Relaxed structures: P21/c HfO2(11-1) on C2/c Y2SiO5(10-1)

2 cells of HfO2(11-1) on 1 of Y2SiO5(10-1), with [101] along [010]; the film is strained by +0.3% and −4.3% in the plane and +1.7% along its normal. The learned potential PET-MAD placed the film on the substrate, for up to three pairs of terminations. DFT then relaxed up to 6 Å on each side of the interface, with the rest of the substrate held and the rest of the film rigid, and the same atoms of each slab alone.

The strained slab of P21/c HfO2(11-1) alone (48 Hf and 96 O atoms), relaxed in r2SCAN+rVV10:
144
Lattice="6.704 0 0 0 12.4875 0 0 0 32" pbc="T T F"
O 6.596 3.765 6.748
O 3.244 10.009 6.748
O 2.909 4.46 7.144
O 6.261 10.703 7.144
O 4.808 1.372 7.227
O 1.457 7.616 7.228
O 1.202 1.57 7.638
Hf 4.86 3.482 7.647
O 4.554 7.814 7.638
Hf 1.508 9.726 7.647
Hf 6.45 0.08 7.963
O 5.025 5.479 8.022
Hf 3.098 6.324 7.963
O 1.673 11.723 8.023
Hf 1.262 3.556 8.141
Hf 4.615 9.8 8.141
Hf 3.042 0.735 8.207
Hf 6.394 6.978 8.207
O 1.148 5.61 8.752
O 4.5 11.854 8.752
O 3.231 2.641 8.941
O 6.583 8.884 8.941
O 6.106 3.175 9.219
O 2.754 9.419 9.219
O 3.288 6.163 9.953
O 6.64 12.407 9.953
O 2.723 0.483 10.294
O 6.074 6.727 10.294
O 1.499 3.749 10.494
O 4.851 9.993 10.494
Hf 1.346 5.825 10.875
Hf 4.698 12.069 10.875
O 4.889 1.562 11.066
Hf 2.99 2.445 11.129
O 1.537 7.806 11.066
Hf 6.343 8.688 11.129
Hf 6.254 3.048 11.254
O 4.333 3.947 11.318
Hf 2.903 9.292 11.254
O 0.982 10.191 11.318
Hf 4.564 5.899 11.559
Hf 1.212 12.143 11.559
O 1.033 1.737 11.918
O 4.385 7.98 11.918
O 6.518 5.001 12.096
O 3.166 11.245 12.096
O 2.619 5.751 12.47
O 5.971 11.995 12.47
O 3.196 2.034 13.147
O 6.548 8.278 13.147
O 5.988 2.787 13.508
O 2.636 9.031 13.508
O 4.79 6.051 13.706
O 1.438 12.295 13.706
Hf 1.254 1.896 14.066
Hf 4.606 8.14 14.066
O 1.486 3.87 14.187
O 4.837 10.113 14.187
Hf 6.269 4.712 14.338
Hf 2.917 10.956 14.338
Hf 2.814 5.372 14.47
Hf 6.166 11.615 14.47
O 0.892 6.213 14.625
O 4.244 12.457 14.625
Hf 4.478 1.942 14.742
Hf 1.126 8.186 14.742
O 4.293 4.031 15.101
O 0.941 10.275 15.101
O 6.447 1.054 15.299
O 3.095 7.298 15.299
O 2.534 1.808 15.663
O 5.886 8.052 15.663
O 6.464 4.335 16.34
O 3.112 10.578 16.34
O 2.551 5.088 16.701
O 5.903 11.331 16.701
O 4.705 2.108 16.899
O 1.353 8.351 16.899
Hf 4.522 4.196 17.258
Hf 1.17 10.44 17.258
O 4.753 6.17 17.38
O 1.401 12.414 17.38
Hf 6.184 0.768 17.531
Hf 2.832 7.012 17.531
Hf 2.729 1.428 17.662
Hf 6.082 7.672 17.662
O 0.808 2.27 17.817
O 4.16 8.513 17.817
Hf 1.041 4.242 17.935
Hf 4.393 10.486 17.935
O 4.208 0.087 18.294
O 0.856 6.331 18.294
O 3.01 3.354 18.492
O 6.362 9.598 18.492
O 5.801 4.108 18.855
O 2.449 10.352 18.855
O 6.379 0.391 19.532
O 3.027 6.635 19.532
O 2.466 1.144 19.893
O 5.818 7.388 19.893
O 1.259 4.403 20.081
O 4.611 10.647 20.081
Hf 4.433 0.239 20.439
Hf 1.081 6.483 20.439
O 4.655 2.19 20.698
Hf 2.739 3.089 20.749
O 1.303 8.434 20.698
Hf 6.091 9.333 20.749
Hf 6.005 3.698 20.872
O 4.107 4.575 20.93
Hf 2.653 9.941 20.872
O 0.755 10.819 20.93
Hf 0.947 0.315 21.129
Hf 4.299 6.559 21.129
O 0.791 2.391 21.51
O 4.143 8.634 21.51
O 6.272 5.657 21.701
O 2.92 11.901 21.701
O 2.361 6.212 22.048
O 5.713 12.456 22.048
O 2.88 2.985 22.79
O 6.232 9.229 22.79
O 5.774 3.506 23.063
O 2.422 9.75 23.063
O 1.151 0.539 23.251
O 4.503 6.782 23.251
Hf 5.949 5.406 23.799
Hf 2.597 11.649 23.799
Hf 1.021 2.592 23.859
Hf 4.373 8.836 23.859
O 3.968 0.661 23.974
Hf 2.545 6.06 24.038
O 0.616 6.905 23.974
Hf 5.897 12.304 24.038
Hf 4.127 2.658 24.355
O 1.083 4.575 24.4
Hf 0.775 8.902 24.355
O 4.436 10.819 24.4
O 4.188 4.77 24.78
O 0.836 11.014 24.78
O 6.082 1.677 24.856
O 2.73 7.921 24.856
O 2.402 2.369 25.258
O 5.753 8.612 25.258

The interface (48 Hf, 176 O, 16 Si and 32 Y atoms), relaxed in r2SCAN+rVV10:
272
Lattice="6.704 0 0 0 12.4875 0 0 0 53.76" pbc="T T F"
O 3.948 6.205 7.406
O 6.107 12.444 7.409
O 1.373 5.324 7.845
O 1.976 11.562 7.843
Y 5.903 5.537 7.993
Y 4.15 11.778 7.989
Si 2.784 5.902 8.474
Si 0.568 12.144 8.475
O 6 3.556 8.599
O 4.055 9.799 8.6
Y 1.461 3.179 9.107
Y 1.892 9.421 9.107
O 0.897 0.965 9.414
O 3.217 4.616 9.415
O 2.464 7.208 9.417
O 0.14 10.86 9.421
O 5.678 5.846 10.132
O 4.377 12.091 10.128
O 3.307 2.072 10.248
O 0.044 8.314 10.248
Y 4.96 3.655 10.527
Y 5.098 9.901 10.527
O 0.611 3.321 11.037
O 2.741 9.565 11.037
Si 3.933 0.823 11.079
Si 6.122 7.066 11.083
Y 0.798 1.146 11.704
Y 2.554 7.391 11.706
O 5.234 1.468 11.839
O 4.821 7.712 11.841
O 2.868 0.327 12.198
O 0.482 6.572 12.204
O 2.921 5.271 12.44
O 0.429 11.515 12.439
O 5.29 4.165 12.843
O 4.766 10.408 12.843
Y 0.849 4.43 12.915
Y 2.503 10.674 12.915
Si 3.963 4.789 13.587
Si 6.093 11.032 13.587
O 0.649 2.274 13.658
O 2.703 8.518 13.658
Y 5.062 1.943 14.138
Y 4.994 8.187 14.138
O 3.344 3.474 14.329
O 0.009 9.718 14.329
O 4.334 6.005 14.58
O 5.722 12.249 14.58
O 0.982 4.715 15.167
O 2.37 10.959 15.167
O 3.361 1.002 15.418
O 6.695 7.246 15.418
Y 1.642 2.533 15.609
Y 1.71 8.777 15.609
O 6.055 2.202 16.089
O 4.001 8.446 16.089
Si 0.611 5.932 16.16
Si 2.741 12.175 16.16
Y 5.855 0.046 16.832
Y 4.201 6.29 16.832
O 1.414 0.312 16.904
O 1.938 6.556 16.904
O 6.266 5.444 17.307
O 3.79 11.688 17.307
O 3.79 4.157 17.507
O 6.266 10.4 17.507
O 1.414 3.046 17.909
O 1.938 9.289 17.909
Y 5.855 3.311 17.981
Y 4.201 9.555 17.981
O 6.055 1.155 18.724
Si 2.741 3.669 18.653
O 4.001 7.399 18.724
Si 0.611 9.913 18.653
Y 1.642 0.824 19.204
Y 1.71 7.068 19.204
O 3.361 2.355 19.395
O 6.695 8.599 19.395
O 2.37 4.886 19.646
O 0.982 11.13 19.646
O 5.722 3.596 20.233
O 4.334 9.84 20.233
O 0.009 6.127 20.484
O 3.344 12.37 20.484
Y 5.062 1.414 20.675
Y 4.994 7.658 20.675
O 0.649 1.083 21.155
Si 6.093 4.812 21.226
O 2.703 7.327 21.155
Si 3.963 11.056 21.226
Y 2.536 5.173 21.909
Y 0.799 11.444 21.927
O 4.781 5.449 21.98
O 5.269 11.695 21.996
O 0.486 4.283 22.305
O 0.357 9.133 22.298
O 2.838 10.56 22.299
O 2.913 2.93 22.63
O 4.68 8.2 22.933
Y 2.422 8.468 22.93
O 5.282 1.79 23.008
Y 0.831 2.214 23.095
Si 6.033 8.864 23.519
Si 4.053 2.577 23.721
O 2.664 6.395 23.76
O 0.79 0.152 23.956
O 5.85 10.232 24.329
Y 4.952 6.1 24.359
O 4.551 3.899 24.466
Y 5.267 12.315 24.527
O 6.562 7.782 24.619
O 3.554 1.601 24.948
O 0.162 5.208 25.145
O 2.019 9.004 25.161
O 3.392 11.372 25.236
O 0.768 2.553 25.469
Y 1.848 6.641 25.765
Y 1.737 0.354 26.035
Si 3.069 9.966 25.966
Si 0.448 3.998 26.156
O 3.889 5.857 26.189
O 4.264 8.986 26.427
Y 6.604 9.619 26.352
Y 3.762 3.62 26.533
O 6.284 11.801 26.514
O 1.788 4.626 26.895
O 2.071 10.548 27.135
O 5.968 3.845 27.287
O 2.571 1.919 27.72
O 6.221 7.985 27.772
O 2.228 7.36 28.065
O 5.5 1.249 28.278
Hf 4.274 8.237 28.508
O 4.368 10.373 28.527
O 1.105 0.058 28.665
Hf 0.732 2.059 28.891
O 3.826 3.921 28.859
Hf 5.791 11.78 28.855
Hf 2.454 5.497 29.024
O 4.426 6.289 29.023
O 0.41 10.199 29.015
O 1.062 4.019 29.157
Hf 2.409 10.986 29.17
Hf 5.778 4.771 29.267
Hf 0.694 8.24 29.428
Hf 3.942 1.948 29.451
O 0.472 6.227 29.788
O 3.796 12.41 29.765
O 2.614 9.053 29.936
O 5.809 2.838 30.102
O 5.447 8.435 30.276
O 2.003 1.935 30.431
O 6.009 12.085 30.936
O 2.64 5.726 31.025
O 2.055 11.283 31.323
O 5.42 5.054 31.374
O 4.159 1.799 31.611
O 0.884 8.038 31.597
Hf 0.693 5.936 31.936
Hf 4.043 12.192 31.917
O 0.892 3.957 32.102
O 4.265 10.227 32.057
Hf 5.674 3.105 32.244
Hf 2.354 9.37 32.211
Hf 5.592 8.717 32.28
Hf 2.212 2.461 32.402
O 3.675 7.865 32.459
O 0.289 1.618 32.574
Hf 3.908 5.901 32.624
Hf 0.536 12.131 32.582
O 3.706 3.815 32.988
O 0.357 10.06 32.962
O 2.506 0.498 33.169
O 5.868 6.781 33.157
O 1.943 6.038 33.538
O 5.295 12.282 33.538
O 5.873 3.511 34.215
O 2.521 9.755 34.215
O 1.96 2.758 34.575
O 5.312 9.002 34.575
O 4.114 5.738 34.773
O 0.762 11.982 34.773
Hf 3.931 3.65 35.133
Hf 0.579 9.893 35.133
O 4.162 1.676 35.254
O 0.81 7.92 35.254
Hf 2.241 0.833 35.406
Hf 5.593 7.077 35.406
Hf 5.491 0.174 35.537
Hf 2.139 6.418 35.537
O 0.217 5.576 35.692
O 3.569 11.82 35.692
Hf 0.45 3.603 35.809
Hf 3.802 9.847 35.809
O 0.265 1.515 36.169
O 3.617 7.758 36.169
O 2.419 4.491 36.367
O 5.771 10.735 36.367
O 5.21 3.738 36.73
O 1.858 9.982 36.73
O 2.436 1.211 37.407
O 5.788 7.455 37.407
O 5.227 0.458 37.768
O 1.875 6.702 37.768
O 0.677 3.438 37.966
O 4.029 9.681 37.966
Hf 0.494 1.349 38.325
Hf 3.846 7.593 38.325
O 4.077 5.619 38.447
O 0.725 11.863 38.447
Hf 2.157 4.777 38.598
Hf 5.509 11.021 38.598
Hf 5.406 4.117 38.729
Hf 2.054 10.361 38.729
O 3.484 3.276 38.885
O 0.132 9.52 38.885
Hf 3.718 1.303 39.002
Hf 0.365 7.547 39.002
O 0.181 5.458 39.361
O 3.533 11.702 39.361
O 5.686 2.191 39.559
O 2.334 8.435 39.559
O 1.774 1.437 39.923
O 5.126 7.681 39.923
O 2.351 5.154 40.599
O 5.703 11.398 40.599
O 5.143 4.401 40.96
O 1.791 10.645 40.96
O 3.935 1.142 41.148
O 0.583 7.386 41.148
Hf 0.405 5.307 41.507
Hf 3.757 11.55 41.507
Hf 5.415 2.457 41.816
O 0.628 3.355 41.766
Hf 2.063 8.7 41.816
O 3.98 9.599 41.766
Hf 1.977 1.848 41.939
Hf 5.329 8.092 41.939
O 0.08 0.97 41.997
O 3.432 7.214 41.997
Hf 3.623 5.231 42.197
Hf 0.272 11.474 42.197
O 3.467 3.155 42.578
O 0.115 9.399 42.578
O 5.596 6.132 42.769
O 2.244 12.376 42.769
O 1.686 5.577 43.115
O 5.038 11.821 43.115
O 5.556 2.56 43.857
O 2.204 8.804 43.857
O 1.747 2.039 44.13
O 5.099 8.283 44.13
O 3.828 5.007 44.319
O 0.476 11.25 44.319
Hf 1.922 0.14 44.866
Hf 3.697 2.953 44.927
Hf 5.274 6.383 44.866
Hf 0.345 9.197 44.927
O 6.644 4.884 45.042
O 3.292 11.128 45.042
Hf 1.869 5.729 45.105
Hf 5.221 11.973 45.105
Hf 0.099 2.887 45.422
Hf 3.451 9.131 45.422
O 3.76 0.97 45.467
O 0.408 7.214 45.467
O 0.16 0.775 45.847
O 3.512 7.019 45.847
O 2.055 3.868 45.923
O 5.407 10.112 45.923
O 5.078 3.177 46.326
O 1.726 9.421 46.326
